Relaxed point defects in Fe3Co (P4/mmm)

Each is one defect in a periodic cell, named by the atoms that it adds and removes. Nearby atoms may have rearranged, and its site needn't be the most stable one. Unless it was free, the lattice is the bulk crystal's, which may come from another functional.

V in place of one Fe atom (Co16Fe47V, net moment 152.6 μB), relaxed in r2SCAN:
64
Lattice="0 8.043 -5.6675 8.043 0 -5.6675 0 -8.043 -5.6675" pbc="T T T"
Fe 6.019 0 -15.573
Fe 6.034 0 -12.751
Co 6.032 -2.011 -11.335
Fe 4.018 0 -11.335
Co 6.032 2.011 -11.335
Fe 6.031 -4.022 -9.92
Fe 0 -2.024 -9.906
Fe 4.021 -2.012 -9.92
Fe 2.024 0 -9.906
Fe 6.034 0 -9.919
Fe 0 2.024 -9.906
Fe 4.021 2.012 -9.92
Fe 6.031 4.022 -9.92
Co 6.032 -6.032 -8.501
Fe 4.022 -4.022 -8.501
Co 2.011 -2.011 -8.501
Co 6.032 -2.011 -8.502
Fe 0 0 -8.492
Fe 4.022 0 -8.501
Co 2.011 2.011 -8.501
Co 6.032 2.011 -8.502
Fe 4.022 4.022 -8.501
Co 6.032 6.032 -8.501
Fe 4.021 -6.031 -7.083
Fe 2.012 -4.022 -7.083
Fe 6.031 -4.021 -7.083
Fe 0 -2.009 -7.084
Fe 4.022 -2.012 -7.083
Fe 2.009 0 -7.084
Fe 6.019 0 -7.097
Fe 0 2.009 -7.084
Fe 4.022 2.012 -7.083
Fe 2.012 4.022 -7.083
Fe 6.031 4.021 -7.083
Fe 4.021 6.031 -7.083
Co 2.015 -6.028 -5.668
Fe 0 -4.025 -5.668
Fe 4.022 -4.022 -5.668
Co 2.011 -2.011 -5.668
Co 6.028 -2.015 -5.668
Fe 0 0 -5.668
Fe 4.025 0 -5.668
Co 2.011 2.011 -5.668
Co 6.028 2.015 -5.668
Fe 0 4.025 -5.668
Fe 4.022 4.022 -5.668
Co 2.015 6.028 -5.668
Fe 2.012 -4.022 -4.252
Fe 0 -2.009 -4.251
Fe 4.022 -2.012 -4.252
Fe 2.009 0 -4.251
Fe 0 2.009 -4.251
Fe 4.022 2.012 -4.252
Fe 2.012 4.022 -4.252
Fe 0 -4.022 -2.834
Co 2.011 -2.011 -2.834
Fe 0 0 -2.843
Fe 4.022 0 -2.834
Co 2.011 2.011 -2.834
Fe 0 4.022 -2.834
Fe 0 -2.024 -1.429
Fe 2.024 0 -1.429
Fe 0 2.024 -1.429
V 0 0 0

V in place of one Co atom (Co15Fe48V, net moment 153.2 μB), relaxed in r2SCAN:
64
Lattice="0 8.043 -5.6675 8.043 0 -5.6675 0 -8.043 -5.6675" pbc="T T T"
Fe 8.042 -0.002 -14.166
Fe 6.033 -4.02 -12.751
Fe 4.024 -2.01 -12.751
Fe 8.041 -2.011 -12.751
Fe 6.032 -0.002 -12.751
Co 6.032 -2.011 -11.335
Fe 4.021 0.001 -11.335
Co 6.036 2.011 -11.335
Fe 8.017 -6.032 -9.9
Fe 6.033 -4.02 -9.919
Fe 4.024 -2.01 -9.919
Fe 8.041 -2.011 -9.919
Fe 2.011 -0.026 -9.9
Fe 6.032 -0.002 -9.919
Fe 4.047 2.011 -9.9
Fe 6.032 4.024 -9.919
Fe 8.041 6.033 -9.919
Co 6.032 -6.032 -8.501
Fe 4.023 -4.02 -8.504
Fe 8.042 -4.02 -8.499
Co 2.011 -2.011 -8.501
Co 6.032 -2.011 -8.501
Fe 4.023 -0.002 -8.499
Fe 8.042 -0.002 -8.504
Co 2.011 2.011 -8.497
Co 6.032 2.011 -8.501
Fe 4.023 4.023 -8.499
Fe 8.042 4.023 -8.504
Co 6.032 6.032 -8.501
Fe 4.047 -6.032 -7.102
Fe 2.011 -3.996 -7.102
Fe 6.032 -4.02 -7.083
Fe 4.024 -2.011 -7.083
Fe 8.041 -2.01 -7.083
Fe 2.011 0.002 -7.082
Fe 6.033 -0.002 -7.083
Fe 0.002 2.011 -7.082
Fe 4.02 2.011 -7.082
Fe 8.017 2.011 -7.102
Fe 2.011 4.02 -7.082
V 2.011 -6.032 -5.668
Fe 0.001 -4.022 -5.668
Fe 4.021 -4.022 -5.668
Co 2.011 -2.007 -5.668
Co 6.032 -2.011 -5.668
Fe 0 0 -5.668
Fe 4.022 0 -5.668
Co 2.011 2.011 -5.668
Co 6.029 2.011 -5.668
Fe 0 4.022 -5.668
Fe 4.022 4.022 -5.668
Co 2.011 6.029 -5.668
Fe 4.024 -2.011 -4.252
Fe 2.011 0.002 -4.253
Fe 6.033 -0.002 -4.252
Fe 0.002 2.011 -4.253
Fe 4.02 2.011 -4.253
Fe 2.011 4.02 -4.253
Fe 2.011 -3.996 -4.233
Co 2.011 -2.011 -2.834
Fe 4.023 -0.002 -2.836
Co 2.011 2.011 -2.838
Fe 2.011 -0.026 -1.435
Fe 0.001 0.001 0

Pt in place of one Fe atom (Co16Fe47Pt, net moment 157.1 μB), relaxed in r2SCAN:
64
Lattice="0 8.043 -5.6675 8.043 0 -5.6675 0 -8.043 -5.6675" pbc="T T T"
Fe 5.982 0 -15.548
Co 6.03 -2.013 -14.163
Co 6.03 2.013 -14.163
Fe 6.035 0 -12.749
Co 6.031 -2.012 -11.335
Fe 4.025 0 -11.335
Co 6.031 2.012 -11.335
Fe 6.029 -4.023 -9.921
Fe 0 -2.061 -9.88
Fe 4.02 -2.014 -9.921
Fe 2.061 0 -9.88
Fe 6.035 0 -9.921
Fe 4.02 2.014 -9.921
Fe 0 2.061 -9.88
Fe 6.029 4.023 -9.921
Fe 4.022 -4.022 -8.501
Co 2.013 -2.013 -8.496
Co 6.03 -2.013 -8.507
Fe 0 0 -8.487
Fe 4.022 0 -8.501
Co 2.013 2.013 -8.496
Co 6.03 2.013 -8.507
Fe 4.022 4.022 -8.501
Fe 4.02 -6.029 -7.082
Fe 2.014 -4.023 -7.082
Fe 6.029 -4.02 -7.082
Fe 0 -2.008 -7.081
Fe 4.023 -2.014 -7.082
Fe 2.008 0 -7.081
Fe 5.982 0 -7.122
Fe 0 2.008 -7.081
Fe 4.023 2.014 -7.082
Fe 2.014 4.023 -7.082
Fe 6.029 4.02 -7.082
Fe 4.02 6.029 -7.082
Co 2.012 -6.031 -5.668
Fe 0 -4.018 -5.668
Fe 4.022 -4.022 -5.668
Co 2.012 -2.012 -5.668
Co 6.031 -2.012 -5.668
Fe 0 0 -5.668
Fe 4.018 0 -5.668
Co 2.012 2.012 -5.668
Co 6.031 2.012 -5.668
Fe 0 4.018 -5.668
Fe 4.022 4.022 -5.668
Co 2.012 6.031 -5.668
Fe 2.014 -4.023 -4.253
Fe 0 -2.008 -4.254
Fe 4.023 -2.014 -4.253
Fe 2.008 0 -4.254
Fe 0 2.008 -4.254
Fe 4.023 2.014 -4.253
Fe 2.014 4.023 -4.253
Fe 0 -4.022 -2.834
Co 2.013 -2.013 -2.84
Fe 0 0 -2.848
Fe 4.022 0 -2.834
Co 2.013 2.013 -2.84
Fe 0 4.022 -2.834
Fe 0 -2.061 -1.455
Fe 2.061 0 -1.455
Fe 0 2.061 -1.455
Pt 0 0 0

Pt in place of one Co atom (Co15Fe48Pt, net moment 157.8 μB), relaxed in r2SCAN:
64
Lattice="0 8.043 -5.6675 8.043 0 -5.6675 0 -8.043 -5.6675" pbc="T T T"
Fe 7.988 2.013 -15.543
Co 6.036 -2.009 -14.167
Fe 8.041 -0.003 -14.162
Co 6.036 2.013 -14.167
Fe 4.085 2.013 -12.791
Fe 6.036 -4.015 -12.747
Fe 4.03 -2.009 -12.747
Fe 6.036 -0.002 -12.747
Fe 6.036 4.028 -12.747
Fe 4.025 -4.02 -11.334
Co 6.036 -2.009 -11.334
Fe 0.003 0.001 -11.334
Fe 4.027 0 -11.334
Pt 2.015 2.014 -11.333
Co 6.047 2.013 -11.334
Fe 4.027 4.025 -11.334
Co 6.036 6.034 -11.334
Fe 6.036 -4.015 -9.92
Fe 4.03 -2.009 -9.92
Fe 2.015 -0.057 -9.876
Fe 6.036 -0.002 -9.92
Fe 4.085 2.013 -9.876
Fe 6.036 4.028 -9.92
Fe 2.015 4.083 -9.876
Fe 4.03 6.034 -9.92
Fe 6.036 8.041 -9.92
Co 2.015 -6.03 -8.499
Fe 4.031 -4.014 -8.506
Fe 8.041 -4.014 -8.494
Co 2.015 -2.009 -8.5
Co 6.036 -2.009 -8.5
Fe 4.031 -0.003 -8.494
Fe 8.041 -0.003 -8.506
Co 2.015 2.013 -8.501
Co 6.036 2.013 -8.5
Fe 4.031 4.029 -8.494
Fe 8.041 4.029 -8.506
Co 2.015 6.035 -8.5
Fe 4.031 8.04 -8.506
Fe 2.015 -3.96 -7.124
Fe -0.001 -2.009 -7.08
Fe 4.03 -2.009 -7.08
Fe 2.015 0.007 -7.081
Fe 6.036 -0.002 -7.08
Fe 0.009 2.013 -7.081
Fe 4.021 2.013 -7.08
Fe 7.988 2.013 -7.124
Fe 2.014 4.019 -7.08
Fe -0.001 6.034 -7.08
Fe 2.015 7.986 -7.123
Fe 0.002 -4.018 -5.666
Co 2.015 -1.998 -5.666
Fe 0.004 0.002 -5.666
Fe 4.025 0.002 -5.666
Co 2.015 2.013 -5.666
Co 6.026 2.013 -5.666
Fe 0.004 4.023 -5.666
Co 2.015 6.024 -5.666
Fe -0.001 -2.008 -4.253
Fe 2.015 0.007 -4.252
Fe 0.009 2.013 -4.252
Fe 4.021 2.013 -4.252
Fe 2.014 4.019 -4.252
Fe -0.001 6.034 -4.253

Zr in place of one Fe atom (Co16Fe47Zr, net moment 152.9 μB), relaxed in r2SCAN:
64
Lattice="0 8.043 -5.6675 8.043 0 -5.6675 0 -8.043 -5.6675" pbc="T T T"
Fe 4.025 -2.008 -12.751
Fe 4.025 2.013 -12.751
Fe 6.032 -0.002 -12.744
Fe 6.032 4.028 -12.744
Co 2.087 2.013 -11.381
Fe 4.021 -4.014 -11.334
Co 2.02 -2.014 -11.333
Co 6.03 -2.004 -11.333
Fe 4.03 -0.003 -11.334
Co 6.036 2.013 -11.326
Fe 4.03 4.029 -11.334
Co 6.03 6.029 -11.333
Fe 2.016 -4.018 -9.917
Fe 6.012 -3.991 -9.917
Fe 0.004 -2.01 -9.917
Fe 4.025 -2.008 -9.917
Fe 2.038 -0.027 -9.917
Fe 6.036 0.001 -9.917
Zr 0.004 2.013 -9.917
Fe 4.035 2.013 -9.917
Fe 6.035 4.025 -9.917
Fe 4.025 6.035 -9.917
Fe 6.013 8.016 -9.917
Co 5.964 -6.03 -8.452
Fe 4.021 -4.014 -8.5
Co 2.02 -2.014 -8.5
Co 6.03 -2.004 -8.5
Fe 4.03 -0.003 -8.5
Co 2.087 2.013 -8.452
Co 6.036 2.013 -8.507
Fe 4.03 4.029 -8.5
Co 2.02 6.04 -8.5
Co 6.03 6.029 -8.5
Fe 4.021 8.04 -8.5
Fe 0.004 -0.056 -8.448
Fe 0.004 4.082 -8.448
Fe 2.019 -4.015 -7.09
Fe 0.004 -2.009 -7.083
Fe 4.025 -2.009 -7.083
Fe 2.019 -0.002 -7.076
Fe 6.032 -0.002 -7.09
Fe 4.026 2.013 -7.083
Fe 2.019 4.028 -7.076
Fe 6.032 4.028 -7.09
Fe 0.004 6.034 -7.083
Fe 2.019 8.041 -7.09
Fe 0.004 2.013 -7.043
Fe 0.004 -3.961 -5.718
Co 2.02 -2.004 -5.666
Fe 0.004 0 -5.655
Fe 4.021 -0.003 -5.666
Co 2.015 2.013 -5.659
Co 5.965 2.013 -5.714
Fe 0.004 4.026 -5.655
Fe 2.038 -3.99 -4.249
Fe 0.004 -2.008 -4.249
Fe 2.015 0.001 -4.249
Fe 0.004 2.013 -4.249
Fe 4.016 2.013 -4.249
Fe 0.004 0 -2.843
Co 2.015 2.013 -2.84
Fe 0.004 4.026 -2.843
Fe 0.004 2.013 -1.456
Fe 0.004 -0.056 -0.05

Zr in place of one Co atom (Co15Fe48Zr, net moment 153.6 μB), relaxed in r2SCAN:
64
Lattice="0 8.043 -5.6675 8.043 0 -5.6675 0 -8.043 -5.6675" pbc="T T T"
Co 6.036 -2.009 -14.167
Fe 8.041 -0.004 -14.162
Co 6.036 2.013 -14.167
Fe 6.028 -4.013 -12.75
Fe 4.032 -2.016 -12.75
Fe 8.04 -2.001 -12.75
Fe 6.044 -0.004 -12.751
Fe 4.109 2.013 -12.807
Fe 6.044 4.03 -12.751
Fe 8.04 6.027 -12.75
Fe 4.025 -4.019 -11.334
Fe 8.035 -4.007 -11.334
Co 6.036 -2.009 -11.334
Fe 4.038 -0.01 -11.334
Zr 2.015 2.013 -11.333
Co 6.05 2.013 -11.334
Fe 4.037 4.036 -11.334
Co 6.036 6.034 -11.334
Fe 8.035 8.033 -11.334
Fe 7.964 -6.03 -9.861
Fe 6.028 -4.013 -9.917
Fe 4.032 -2.016 -9.917
Fe 8.04 -2.001 -9.917
Fe 2.015 -0.081 -9.861
Fe 6.044 -0.004 -9.917
Fe 4.109 2.013 -9.861
Fe 6.044 4.03 -9.917
Fe 4.032 6.042 -9.917
Fe 8.04 6.027 -9.917
Fe 6.028 8.039 -9.917
Fe 4.031 -4.014 -8.505
Fe 8.041 -4.014 -8.495
Co 2.015 -2.009 -8.5
Co 6.036 -2.009 -8.5
Fe 4.031 -0.004 -8.495
Fe 8.041 -0.004 -8.505
Co 2.015 2.013 -8.466
Co 6.036 2.013 -8.5
Fe 4.031 4.029 -8.495
Fe 8.041 4.029 -8.505
Co 2.015 6.035 -8.5
Fe 4.031 8.039 -8.505
Fe 2.014 -3.936 -7.139
Fe 4.032 -2.001 -7.083
Fe 2.015 0.004 -7.075
Fe 6.028 -0.005 -7.083
Fe 0.006 2.013 -7.075
Fe 4.023 2.013 -7.075
Fe 7.964 2.013 -7.139
Fe 2.015 4.021 -7.075
Fe 2.014 7.962 -7.139
Co 2.015 -1.994 -5.666
Fe 0.004 0.002 -5.666
Fe 4.025 0.002 -5.666
Co 2.015 2.013 -5.666
Co 6.022 2.013 -5.666
Fe 0.004 4.024 -5.666
Co 2.015 6.02 -5.666
Fe 2.015 0.004 -4.257
Fe 0.006 2.013 -4.257
Fe 4.023 2.013 -4.257
Fe 2.015 4.021 -4.257
Fe 2.015 -3.936 -4.193
Co 2.015 2.013 -2.866

Nb in place of one Fe atom (Co16Fe47Nb, net moment 152.7 μB), relaxed in r2SCAN:
64
Lattice="0 8.043 -5.6675 8.043 0 -5.6675 0 -8.043 -5.6675" pbc="T T T"
Co 6.033 -2.011 -14.168
Fe 6.034 -4.015 -12.756
Fe 4.025 -2.009 -12.751
Fe 4.026 2.013 -12.751
Fe 6.034 -0.002 -12.745
Fe 6.034 4.028 -12.745
Co 2.064 2.013 -11.363
Fe 4.024 -4.016 -11.333
Co 2.017 -2.011 -11.333
Co 6.033 -2.006 -11.333
Fe 4.027 -0.001 -11.333
Co 6.037 2.013 -11.33
Fe 4.027 4.027 -11.333
Co 6.033 6.032 -11.333
Fe 2.014 -4.019 -9.917
Fe 6.022 -3.998 -9.917
Fe 0.004 -2.009 -9.917
Fe 4.025 -2.008 -9.917
Fe 2.029 -0.019 -9.917
Fe 6.036 0.001 -9.917
Nb 0.004 2.014 -9.916
Fe 4.036 2.013 -9.917
Fe 6.036 4.024 -9.917
Fe 4.025 6.035 -9.917
Fe 6.022 8.024 -9.917
Co 2.014 -6.03 -8.503
Co 5.987 -6.03 -8.47
Fe 4.024 -4.016 -8.501
Co 2.017 -2.011 -8.5
Co 6.033 -2.006 -8.5
Fe 0.004 -0.027 -8.471
Fe 4.027 -0.001 -8.5
Co 2.064 2.013 -8.47
Co 6.037 2.013 -8.503
Fe 4.027 4.027 -8.5
Fe 0.004 4.053 -8.47
Co 2.017 6.037 -8.5
Fe 4.024 8.042 -8.501
Fe 2.017 -4.015 -7.088
Fe 0.004 -2.009 -7.083
Fe 4.025 -2.009 -7.083
Fe 2.017 -0.002 -7.078
Fe 6.034 -0.002 -7.088
Fe 0.004 2.013 -7.055
Fe 4.026 2.013 -7.083
Fe 2.017 4.028 -7.078
Fe 0.004 6.034 -7.083
Fe 2.017 8.041 -7.088
Fe 0.004 -3.99 -5.696
Co 2.017 -2.006 -5.666
Fe 0.004 0.001 -5.661
Fe 4.024 -0.001 -5.666
Co 2.014 2.013 -5.663
Co 5.987 2.013 -5.696
Fe 0.004 4.025 -5.66
Fe 2.029 -3.998 -4.249
Fe 0.004 -2.009 -4.249
Fe 2.014 0.001 -4.249
Fe 0.004 2.013 -4.249
Fe 4.015 2.013 -4.249
Fe 0.004 0.001 -2.838
Fe 0.004 4.025 -2.838
Fe 0.004 2.013 -1.443
Fe 0.004 -0.027 -0.028

Nb in place of one Co atom (Co15Fe48Nb, net moment 153.3 μB), relaxed in r2SCAN:
64
Lattice="0 8.043 -5.6675 8.043 0 -5.6675 0 -8.043 -5.6675" pbc="T T T"
Fe 8.038 -0.005 -14.163
Fe 6.029 -4.017 -12.751
Fe 4.026 -2.014 -12.751
Fe 8.038 -2.007 -12.751
Fe 6.036 -0.005 -12.751
Fe 8.037 -4.015 -11.335
Co 6.032 -2.011 -11.335
Fe 4.028 -0.006 -11.335
Co 6.042 2.011 -11.335
Fe 7.985 -6.032 -9.878
Fe 6.029 -4.017 -9.919
Fe 4.026 -2.014 -9.919
Fe 8.038 -2.007 -9.919
Fe 2.011 -0.058 -9.878
Fe 6.036 -0.005 -9.919
Fe 4.079 2.011 -9.878
Fe 6.036 4.026 -9.919
Fe 8.038 6.029 -9.919
Co 6.032 -6.032 -8.501
Fe 4.026 -4.017 -8.507
Fe 8.038 -4.017 -8.496
Co 2.011 -2.011 -8.501
Co 6.032 -2.011 -8.501
Fe 4.026 -0.005 -8.496
Fe 8.038 -0.005 -8.507
Co 2.011 2.011 -8.479
Co 6.032 2.011 -8.501
Fe 4.026 4.026 -8.496
Fe 8.038 4.026 -8.507
Co 6.032 6.032 -8.501
Fe 4.079 -6.032 -7.125
Fe 2.011 -3.964 -7.125
Fe 6.036 -4.017 -7.084
Fe 4.026 -2.007 -7.084
Fe 8.038 -2.014 -7.084
Fe 2.011 0.002 -7.079
Fe 6.029 -0.005 -7.084
Fe 0.002 2.011 -7.079
Fe 4.02 2.011 -7.079
Fe 7.985 2.011 -7.125
Fe 2.011 4.02 -7.079
Nb 2.011 -6.032 -5.668
Fe 4.028 -4.015 -5.668
Co 2.011 -2.001 -5.668
Co 6.032 -2.011 -5.668
Fe 0 0 -5.668
Fe 4.022 0 -5.668
Fe 8.037 -0.006 -5.668
Co 2.011 2.011 -5.668
Co 6.022 2.011 -5.668
Fe 0 4.022 -5.668
Fe 4.022 4.022 -5.668
Co 2.011 6.022 -5.668
Fe 4.026 -2.007 -4.251
Fe 2.011 0.002 -4.256
Fe 6.029 -0.005 -4.251
Fe 0.002 2.011 -4.256
Fe 4.02 2.011 -4.256
Fe 2.011 4.02 -4.256
Fe 2.011 -3.964 -4.21
Co 2.011 2.011 -2.856
Co 2.011 -2.011 -2.834
Fe 4.026 -0.005 -2.839
Fe 2.011 -0.058 -1.457
